Relaxed structures from a DFT study of the reaction GeH4(g) → GeH3* + H* (dissociative adsorption) at two neighbouring top atoms (bare Si and bare Si) on otherwise H-covered Si(111)

They can include metastable forms and reference structures, such as a clean host or a free molecule. Learned potentials proposed many of the starting structures, and made any amorphous part.

A slab (GeH20Si72), relaxed in r2SCAN+rVV10 with the first 27 atoms held:
93
Lattice="11.5311 0 0 -5.7655 9.9862 0 0 0 27.5" pbc="T T F"
H 0 0 6
H 3.844 0 6
H 7.687 0 6
H -1.922 3.329 6
H 1.922 3.329 6
H 5.765 3.329 6
H -3.844 6.657 6
H 0 6.657 6
H 3.844 6.657 6
Si 0 0 7.49
Si 3.844 0 7.49
Si 7.687 0 7.49
Si -1.922 3.329 7.49
Si 1.922 3.329 7.49
Si 5.765 3.329 7.49
Si -3.844 6.657 7.49
Si 0 6.657 7.49
Si 3.844 6.657 7.49
Si 0 2.219 8.275
Si 3.844 2.219 8.275
Si 7.687 2.219 8.275
Si -1.922 5.548 8.275
Si 1.922 5.548 8.275
Si 5.766 5.548 8.275
Si -3.844 8.877 8.275
Si 0 8.877 8.275
Si 3.844 8.877 8.275
Si 0.001 2.22 10.625
Si 3.845 2.22 10.625
Si 7.686 2.219 10.623
Si -1.921 5.549 10.623
Si 1.923 5.549 10.624
Si 5.763 5.548 10.624
Si -3.843 8.873 10.624
Si 0.002 8.875 10.625
Si 3.843 8.873 10.624
Si 1.924 1.107 11.406
Si 5.767 1.108 11.41
Si 9.61 1.107 11.405
Si 0.001 4.44 11.407
Si 3.843 4.438 11.415
Si 7.688 4.438 11.406
Si -1.919 7.766 11.412
Si 1.923 7.765 11.416
Si 5.765 7.766 11.412
Si 1.93 1.111 13.758
Si 5.769 1.109 13.763
Si 9.603 1.104 13.758
Si 3.845 4.448 13.769
Si 7.675 4.444 13.759
Si 0.007 4.453 13.759
Si 5.754 7.747 13.768
Si -1.909 7.758 13.765
Si 1.925 7.754 13.769
Si -1.919 3.332 14.513
Si 1.918 3.328 14.544
Si -3.839 6.662 14.547
Si -5.761 9.982 14.517
Si -1.918 9.979 14.539
Si 1.921 9.976 14.549
Si 5.763 3.327 14.556
Si 0.007 6.659 14.584
Si 3.837 6.654 14.597
Si 5.768 3.338 16.912
Si 9.578 3.361 16.876
Si 1.985 3.481 16.911
Si 0.11 6.601 16.938
Si 7.685 6.644 16.897
Si 5.764 9.929 16.883
Si -1.901 9.982 16.887
Si 1.921 9.972 16.902
Si 3.75 6.592 16.957
Si 0.053 2.241 17.307
Si 3.835 2.217 17.644
Si -1.885 5.581 17.646
Si -3.817 8.87 17.646
Si 7.688 2.204 17.654
Si 5.745 5.563 17.669
Si 0.005 8.841 17.657
Si 3.829 8.839 17.662
Si 1.918 5.546 18.048
H 3.833 2.212 19.141
H 0.056 2.287 19.084
H -1.934 5.528 19.142
H -3.845 8.888 19.144
H 7.726 2.224 19.152
H 5.789 5.542 19.165
H 0.001 8.885 19.154
H 3.859 8.903 19.158
Ge 0.173 2.636 20.643
H -0.467 3.994 20.817
H 1.655 2.59 20.941
H -0.615 1.503 21.277
